Relaxed crystal structures

Co7NiSi16 (Fm-3m), relaxed in PBEsol:
{"group": "Fm-3m", "cell": {"a": 10.635}, "sites": [["Co", "4a", 0, 0, 0], ["Co", "24d", 0, 0.25, 0.25], ["Ni", "4b", 0.5, 0.5, 0.5], ["Si", "32f", 0.1248, 0.1248, 0.1248], ["Si", "32f", 0.3737, 0.3737, 0.3737]]}
